Relaxed structures from a DFT study of these cases, among others:
- the reaction Al* + 3 F* → Al vacancy + AlF3(g) at a top Al atom (originally bonded to 2 O and 2 F) on amorphous Al2O3 with 7.2 F per nm²
- the reaction Al(CH3)2* + F* + CH4(g) → Al(CH3)3* + HF(g) at a top Al atom (originally bonded to 2 O and 2 F) on amorphous Al2O3 with 7.2 F per nm²
- the reaction Al(CH3)2* + F* + Al(CH3)3(g) → Al(CH3)3* + AlF(CH3)2(g) at a top Al atom (originally bonded to 2 O and 2 F) on amorphous Al2O3 with 7.2 F per nm²
- the reaction Al* + 3 F* + 2 Al(CH3)3(g) → Al vacancy + 3 AlF(CH3)2(g) at a top Al atom (originally bonded to 2 O and 2 F) on amorphous Al2O3 with 7.2 F per nm²
- the reaction Al(CH3)3* → Al vacancy + Al(CH3)3(g) at a top Al atom (originally bonded to 2 O and 2 F) on amorphous Al2O3 with 7.2 F per nm²
- gaseous Al(CH3)3
- the reaction Al* + 3 F* + 3 CH4(g) → Al vacancy + Al(CH3)3(g) + 3 HF(g) at a top Al atom (originally bonded to 2 O and 2 F) on amorphous Al2O3 with 7.2 F per nm²
- a top Al atom (originally bonded to 2 O and 2 F) carrying 2 CH3 (the surface has 2 F fewer) on amorphous Al2O3 with 7.2 F per nm²

They can include metastable forms and reference structures, such as a clean host or a free molecule. Learned potentials proposed many of the starting structures, and made any amorphous part.

A slab (Al36C3F5H15O53), relaxed in r2SCAN+rVV10 with the first 52 atoms held:
112
Lattice="10.3634 0 0 -0.0736 10.699 0 0 0 30" pbc="T T F"
H 0.559 4.656 6
H 9.607 0.713 6.199
H 5.632 10.403 6.731
O 0.467 5.129 6.829
O 9.748 10.666 6.761
H 9.216 6.821 7.071
O 5.081 10.394 7.52
H 5.85 3.325 7.611
H 1.074 0.032 7.696
O 8.667 6.339 7.703
O 9.895 2.857 7.856
O 7.309 9.059 7.923
O 7.394 1.112 8.008
O 5.21 2.731 8.013
O 2.407 3.369 8.13
Al 9.449 4.684 8.081
Al 1.776 5.05 8.104
O 2.843 6.349 8.106
Al 8.641 10.293 8.097
O 1.708 0.529 8.281
Al 1.059 2.227 8.485
Al 5.694 1.061 8.626
O 7.882 4.029 8.639
O 9.609 8.793 8.656
Al 8.473 2.212 8.85
Al 5.698 9.097 8.78
Al 8.071 7.672 8.858
O 3.776 9.044 9.201
Al 3.864 3.176 9.336
O 0.419 4.942 9.326
O 9.387 0.712 9.424
Al 3.141 7.388 9.432
O 4.031 1.361 9.509
O 6.329 7.542 9.528
Al 2.936 10.63 9.5
O 5.972 10.427 9.972
Al 6.879 4.149 10.114
O 0.801 2.328 10.245
O 5.134 4.168 10.174
Al 10.305 8.272 10.16
O 1.593 7.613 10.329
O 9.011 7.104 10.36
O 7.605 2.534 10.503
O 2.728 4.054 10.619
Al 0.226 0.58 10.739
O 4.096 6.629 10.674
Al 0.954 4.024 10.781
O 1.936 10.629 10.955
O 7.274 5.504 11.122
Al 5.875 6.843 11.183
O 9.971 9.604 11.252
Al 4.009 4.947 11.604
Al 8.893 5.884 11.686
Al 5.86 10.147 11.71
O 10.024 4.46 11.905
Al 1.957 7.284 12.025
Al 8.13 1.86 12.052
O 9.846 1.332 12.224
O 6.369 8.435 12.171
O 2.342 5.691 12.425
O 4.366 10.566 12.43
O 7.097 0.515 12.644
O 5.271 5.873 12.573
O 0.278 7.421 12.668
Al 2.658 10.371 12.65
Al 10.035 9.122 12.922
O 2.732 8.508 13.033
O 7.935 3.217 13.14
O 3.779 3.962 13.161
O 2.444 1.402 13.407
O 8.671 5.812 13.52
Al 0.665 1.258 13.591
O 0.847 10.221 13.598
Al 9.573 4.093 13.747
Al 7.038 8.438 13.87
O 8.795 8.487 13.932
Al 3.712 2.467 13.994
Al 2.4 4.942 14.049
O 5.379 2.033 14.325
Al 5.151 5.906 14.281
Al 10.068 6.781 14.32
Al 6.482 0.625 14.381
O 0.628 5.166 14.389
O 10.285 2.5 14.542
Al 6.866 3.144 14.587
O 6.508 7.001 14.705
Al 2.781 7.948 14.723
O 3.466 6.296 14.794
O 6.328 9.688 14.867
O 6.117 4.648 15.055
Al 7.661 5.685 15.116
F 2.716 3.443 15.183
F 1.077 7.678 15.156
O 7.647 1.649 15.282
O 8.495 4.081 15.422
F 3.366 9.171 15.645
F 9.026 6.616 15.822
Al 9.109 2.452 15.892
H 8.933 10.111 16.224
H 4.478 0.582 16.634
Al 6.429 9.582 16.824
H 4.844 7.457 17.03
C 8.389 9.778 17.12
C 5.371 0.47 17.261
H 5.878 1.438 17.312
F 9.691 2.195 17.395
H 8.865 8.839 17.421
H 6.511 7.062 17.477
C 5.746 7.85 17.51
H 8.616 10.505 17.905
H 4.973 0.294 18.268
H 5.493 7.961 18.571

A slab (Al36C3F5H15O53), relaxed in r2SCAN+rVV10 with the first 52 atoms held:
112
Lattice="10.3634 0 0 -0.0736 10.699 0 0 0 30" pbc="T T F"
H 0.559 4.656 6
H 9.607 0.713 6.199
H 5.632 10.403 6.731
O 0.467 5.129 6.829
O 9.748 10.666 6.761
H 9.216 6.821 7.071
O 5.081 10.394 7.52
H 5.85 3.325 7.611
H 1.074 0.032 7.696
O 8.667 6.339 7.703
O 9.895 2.857 7.856
O 7.309 9.059 7.923
O 7.394 1.112 8.008
O 5.21 2.731 8.013
O 2.407 3.369 8.13
Al 9.449 4.684 8.081
Al 1.776 5.05 8.104
O 2.843 6.349 8.106
Al 8.641 10.293 8.097
O 1.708 0.529 8.281
Al 1.059 2.227 8.485
Al 5.694 1.061 8.626
O 7.882 4.029 8.639
O 9.609 8.793 8.656
Al 8.473 2.212 8.85
Al 5.698 9.097 8.78
Al 8.071 7.672 8.858
O 3.776 9.044 9.201
Al 3.864 3.176 9.336
O 0.419 4.942 9.326
O 9.387 0.712 9.424
Al 3.141 7.388 9.432
O 4.031 1.361 9.509
O 6.329 7.542 9.528
Al 2.936 10.63 9.5
O 5.972 10.427 9.972
Al 6.879 4.149 10.114
O 0.801 2.328 10.245
O 5.134 4.168 10.174
Al 10.305 8.272 10.16
O 1.593 7.613 10.329
O 9.011 7.104 10.36
O 7.605 2.534 10.503
O 2.728 4.054 10.619
Al 0.226 0.58 10.739
O 4.096 6.629 10.674
Al 0.954 4.024 10.781
O 1.936 10.629 10.955
O 7.274 5.504 11.122
Al 5.875 6.843 11.183
O 9.971 9.604 11.252
Al 4.009 4.947 11.604
Al 8.893 5.885 11.686
Al 5.86 10.147 11.71
O 10.024 4.46 11.906
Al 1.956 7.284 12.025
Al 8.13 1.86 12.052
O 9.846 1.332 12.223
O 6.37 8.435 12.172
O 2.341 5.69 12.425
O 4.366 10.565 12.429
O 7.097 0.515 12.643
O 5.271 5.873 12.573
Al 2.659 10.37 12.65
O 0.277 7.421 12.667
Al 10.035 9.122 12.922
O 2.731 8.508 13.033
O 7.934 3.216 13.14
O 3.78 3.962 13.162
O 2.445 1.401 13.407
O 8.67 5.811 13.52
Al 0.665 1.258 13.591
O 0.845 10.22 13.6
Al 9.573 4.093 13.747
Al 7.037 8.437 13.87
O 8.796 8.484 13.932
Al 3.712 2.466 13.995
Al 2.398 4.942 14.05
O 5.379 2.031 14.326
Al 5.15 5.904 14.281
Al 10.065 6.783 14.32
Al 6.483 0.624 14.381
O 0.627 5.167 14.389
O 10.286 2.502 14.541
Al 6.867 3.143 14.588
O 6.507 7 14.707
Al 2.779 7.948 14.723
O 3.465 6.296 14.794
O 6.328 9.688 14.866
O 6.116 4.647 15.055
Al 7.66 5.684 15.116
F 2.715 3.443 15.183
F 1.075 7.679 15.156
O 7.649 1.647 15.28
O 8.494 4.08 15.423
F 3.364 9.173 15.643
F 9.024 6.616 15.822
Al 9.11 2.452 15.891
H 8.936 10.09 16.22
H 4.464 0.571 16.661
Al 6.428 9.582 16.824
H 4.84 7.458 17.032
C 8.388 9.772 17.119
C 5.375 0.472 17.265
H 5.877 1.444 17.289
F 9.694 2.188 17.392
H 8.859 8.834 17.434
H 6.505 7.066 17.489
C 5.74 7.854 17.513
H 8.619 10.508 17.896
H 5.008 0.308 18.285
H 5.482 7.971 18.572

A slab (Al36C3F5H15O53), relaxed in r2SCAN+rVV10 with the first 52 atoms held:
112
Lattice="10.3634 0 0 -0.0736 10.699 0 0 0 30" pbc="T T F"
H 0.559 4.656 6
H 9.607 0.713 6.199
H 5.632 10.403 6.731
O 0.467 5.129 6.829
O 9.748 10.666 6.761
H 9.216 6.821 7.071
O 5.081 10.394 7.52
H 5.85 3.325 7.611
H 1.074 0.032 7.696
O 8.667 6.339 7.703
O 9.895 2.857 7.856
O 7.309 9.059 7.923
O 7.394 1.112 8.008
O 5.21 2.731 8.013
O 2.407 3.369 8.13
Al 9.449 4.684 8.081
Al 1.776 5.05 8.104
O 2.843 6.349 8.106
Al 8.641 10.293 8.097
O 1.708 0.529 8.281
Al 1.059 2.227 8.485
Al 5.694 1.061 8.626
O 7.882 4.029 8.639
O 9.609 8.793 8.656
Al 8.473 2.212 8.85
Al 5.698 9.097 8.78
Al 8.071 7.672 8.858
O 3.776 9.044 9.201
Al 3.864 3.176 9.336
O 0.419 4.942 9.326
O 9.387 0.712 9.424
Al 3.141 7.388 9.432
O 4.031 1.361 9.509
O 6.329 7.542 9.528
Al 2.936 10.63 9.5
O 5.972 10.427 9.972
Al 6.879 4.149 10.114
O 0.801 2.328 10.245
O 5.134 4.168 10.174
Al 10.305 8.272 10.16
O 1.593 7.613 10.329
O 9.011 7.104 10.36
O 7.605 2.534 10.503
O 2.728 4.054 10.619
Al 0.226 0.58 10.739
O 4.096 6.629 10.674
Al 0.954 4.024 10.781
O 1.936 10.629 10.955
O 7.274 5.504 11.122
Al 5.875 6.843 11.183
O 9.971 9.604 11.252
Al 4.009 4.947 11.604
Al 5.926 10.039 11.642
Al 8.887 5.885 11.693
O 10.013 4.451 11.911
Al 1.945 7.321 12.031
Al 8.109 1.862 12.075
O 9.833 1.321 12.229
O 6.386 8.385 12.162
O 2.342 5.729 12.405
O 7.007 0.54 12.512
O 5.276 5.861 12.571
O 4.454 10.576 12.57
O 0.278 7.47 12.678
Al 2.63 10.397 12.689
Al 10.011 9.157 12.932
O 2.763 8.55 13.01
O 3.734 4.005 13.209
O 7.93 3.131 13.264
O 2.453 1.422 13.451
O 8.664 5.846 13.506
Al 0.638 1.286 13.621
O 0.858 10.246 13.583
Al 9.574 4.116 13.797
Al 5.747 0.416 13.861
O 8.777 8.535 13.95
Al 2.383 5.025 14.047
Al 7.007 8.482 13.966
Al 3.623 2.563 14.129
O 5.312 2.058 14.246
Al 5.179 5.88 14.285
Al 10.057 6.826 14.324
O 0.632 5.235 14.374
O 10.265 2.526 14.561
Al 6.822 3.02 14.68
Al 2.815 7.992 14.717
O 6.176 9.765 14.699
O 3.494 6.343 14.788
O 6.497 7.001 14.775
O 6.166 4.612 15.037
Al 7.686 5.689 15.126
F 1.109 7.724 15.136
F 2.626 3.555 15.238
O 8.662 4.231 15.465
F 3.353 9.267 15.598
O 7.599 1.873 15.772
F 9.021 6.723 15.808
Al 9.186 2.635 16.046
H 4.382 0.715 16.339
H 4.389 2.484 16.694
C 4.732 1.495 17.029
F 10.115 2.213 17.329
H 7.173 9.676 17.325
Al 6.697 1.475 17.441
H 6.695 4.051 17.941
H 4.179 1.313 17.959
C 7.401 10.476 18.038
H 8.49 10.534 18.135
C 7.15 3.164 18.404
H 8.212 3.385 18.562
H 7.02 10.153 19.012
H 6.723 3.117 19.413

A slab (Al36C3F5H15O53), relaxed in r2SCAN+rVV10 with the first 52 atoms held:
112
Lattice="10.3634 0 0 -0.0736 10.699 0 0 0 30" pbc="T T F"
H 0.559 4.656 6
H 9.607 0.713 6.199
H 5.632 10.403 6.731
O 0.467 5.129 6.829
O 9.748 10.666 6.761
H 9.216 6.821 7.071
O 5.081 10.394 7.52
H 5.85 3.325 7.611
H 1.074 0.032 7.696
O 8.667 6.339 7.703
O 9.895 2.857 7.856
O 7.309 9.059 7.923
O 7.394 1.112 8.008
O 5.21 2.731 8.013
O 2.407 3.369 8.13
Al 9.449 4.684 8.081
Al 1.776 5.05 8.104
O 2.843 6.349 8.106
Al 8.641 10.293 8.097
O 1.708 0.529 8.281
Al 1.059 2.227 8.485
Al 5.694 1.061 8.626
O 7.882 4.029 8.639
O 9.609 8.793 8.656
Al 8.473 2.212 8.85
Al 5.698 9.097 8.78
Al 8.071 7.672 8.858
O 3.776 9.044 9.201
Al 3.864 3.176 9.336
O 0.419 4.942 9.326
O 9.387 0.712 9.424
Al 3.141 7.388 9.432
O 4.031 1.361 9.509
O 6.329 7.542 9.528
Al 2.936 10.63 9.5
O 5.972 10.427 9.972
Al 6.879 4.149 10.114
O 0.801 2.328 10.245
O 5.134 4.168 10.174
Al 10.305 8.272 10.16
O 1.593 7.613 10.329
O 9.011 7.104 10.36
O 7.605 2.534 10.503
O 2.728 4.054 10.619
Al 0.226 0.58 10.739
O 4.096 6.629 10.674
Al 0.954 4.024 10.781
O 1.936 10.629 10.955
O 7.274 5.504 11.122
Al 5.875 6.843 11.183
O 9.971 9.604 11.252
Al 4.009 4.947 11.604
Al 5.925 10.039 11.642
Al 8.887 5.885 11.693
O 10.013 4.451 11.911
Al 1.944 7.321 12.031
Al 8.109 1.861 12.075
O 9.833 1.321 12.229
O 6.385 8.385 12.163
O 2.341 5.729 12.405
O 7.008 0.539 12.512
O 5.275 5.862 12.571
O 4.454 10.574 12.571
O 0.278 7.47 12.678
Al 2.63 10.398 12.689
Al 10.011 9.157 12.932
O 2.762 8.55 13.011
O 3.733 4.007 13.211
O 7.93 3.131 13.262
O 2.453 1.423 13.451
O 8.662 5.846 13.506
Al 0.638 1.286 13.621
O 0.857 10.246 13.583
Al 9.573 4.115 13.796
Al 5.749 0.417 13.86
O 8.777 8.534 13.949
Al 2.381 5.025 14.047
Al 7.006 8.482 13.967
Al 3.623 2.563 14.13
O 5.313 2.059 14.241
Al 5.177 5.879 14.284
Al 10.055 6.827 14.323
O 0.63 5.235 14.375
O 10.264 2.525 14.561
Al 6.822 3.021 14.677
Al 2.813 7.992 14.718
O 6.176 9.766 14.7
O 3.493 6.343 14.788
O 6.495 7 14.774
O 6.164 4.612 15.036
Al 7.684 5.688 15.125
F 1.107 7.724 15.136
F 2.623 3.554 15.237
O 8.66 4.229 15.463
F 3.351 9.266 15.6
O 7.597 1.871 15.769
F 9.019 6.723 15.808
Al 9.183 2.633 16.045
H 4.382 0.718 16.331
H 4.385 2.489 16.68
C 4.727 1.5 17.02
F 10.11 2.209 17.329
Al 6.692 1.483 17.438
H 7.083 9.661 17.405
H 4.169 1.321 17.947
H 6.683 4.06 17.916
C 7.386 10.487 18.057
H 8.481 10.513 18.072
C 7.144 3.18 18.387
H 8.205 3.408 18.539
H 7.069 10.228 19.072
H 6.721 3.142 19.398

A slab (Al36C3F5H15O53), relaxed in r2SCAN+rVV10 with the first 52 atoms held:
112
Lattice="10.3634 0 0 -0.0736 10.699 0 0 0 30" pbc="T T F"
H 0.559 4.656 6
H 9.607 0.713 6.199
H 5.632 10.403 6.731
O 0.467 5.129 6.829
O 9.748 10.666 6.761
H 9.216 6.821 7.071
O 5.081 10.394 7.52
H 5.85 3.325 7.611
H 1.074 0.032 7.696
O 8.667 6.339 7.703
O 9.895 2.857 7.856
O 7.309 9.059 7.923
O 7.394 1.112 8.008
O 5.21 2.731 8.013
O 2.407 3.369 8.13
Al 9.449 4.684 8.081
Al 1.776 5.05 8.104
O 2.843 6.349 8.106
Al 8.641 10.293 8.097
O 1.708 0.529 8.281
Al 1.059 2.227 8.485
Al 5.694 1.061 8.626
O 7.882 4.029 8.639
O 9.609 8.793 8.656
Al 8.473 2.212 8.85
Al 5.698 9.097 8.78
Al 8.071 7.672 8.858
O 3.776 9.044 9.201
Al 3.864 3.176 9.336
O 0.419 4.942 9.326
O 9.387 0.712 9.424
Al 3.141 7.388 9.432
O 4.031 1.361 9.509
O 6.329 7.542 9.528
Al 2.936 10.63 9.5
O 5.972 10.427 9.972
Al 6.879 4.149 10.114
O 0.801 2.328 10.245
O 5.134 4.168 10.174
Al 10.305 8.272 10.16
O 1.593 7.613 10.329
O 9.011 7.104 10.36
O 7.605 2.534 10.503
O 2.728 4.054 10.619
Al 0.226 0.58 10.739
O 4.096 6.629 10.674
Al 0.954 4.024 10.781
O 1.936 10.629 10.955
O 7.274 5.504 11.122
Al 5.875 6.843 11.183
O 9.971 9.604 11.252
Al 4.009 4.947 11.604
Al 5.898 10.081 11.637
Al 8.887 5.911 11.698
O 10.058 4.521 11.974
Al 8.046 1.873 12.091
Al 1.984 7.268 12.074
O 9.752 1.357 12.183
O 6.397 8.44 12.187
O 6.994 0.502 12.606
O 2.447 5.645 12.555
O 5.227 5.988 12.628
O 4.467 10.612 12.554
O 4.556 3.572 12.689
O 0.279 7.49 12.693
Al 2.622 10.426 12.78
Al 10.055 9.204 12.921
O 2.739 8.556 13
O 7.634 3.206 13.129
O 2.346 1.565 13.161
Al 0.603 1.404 13.504
O 8.612 5.934 13.501
O 0.789 10.363 13.582
Al 6.018 3.439 13.74
Al 3.537 2.663 13.821
Al 5.677 0.477 13.883
Al 9.638 4.307 13.865
Al 7.023 8.534 13.922
O 8.788 8.624 13.972
Al 2.247 5.32 14.315
Al 5.079 6.156 14.335
O 5.131 2 14.439
O 10.231 2.659 14.447
Al 9.952 7.035 14.383
O 0.521 5.493 14.533
F 3.084 10.189 14.704
O 2.826 3.822 14.824
O 3.434 6.626 14.819
O 6.491 7.128 14.811
O 6.019 9.742 14.796
O 6.02 4.751 14.912
Al 2.861 8.392 14.862
Al 7.598 5.678 15.072
F 1.049 8.016 15.133
F 7.861 1.432 15.327
O 8.584 4.25 15.424
Al 9.007 2.593 15.792
F 8.887 6.779 15.826
Al 5.444 9.611 16.557
H 4.145 1.131 16.825
C 3.505 8.483 16.835
H 2.421 8.309 16.966
H 5.861 1.419 17.077
C 5.061 0.69 17.224
F 9.633 2.231 17.27
H 3.948 7.583 17.26
H 7.679 8.62 17.34
H 6.426 7.409 17.563
C 6.631 8.481 17.618
H 3.587 9.303 17.563
H 4.918 0.6 18.308
H 6.55 8.764 18.673
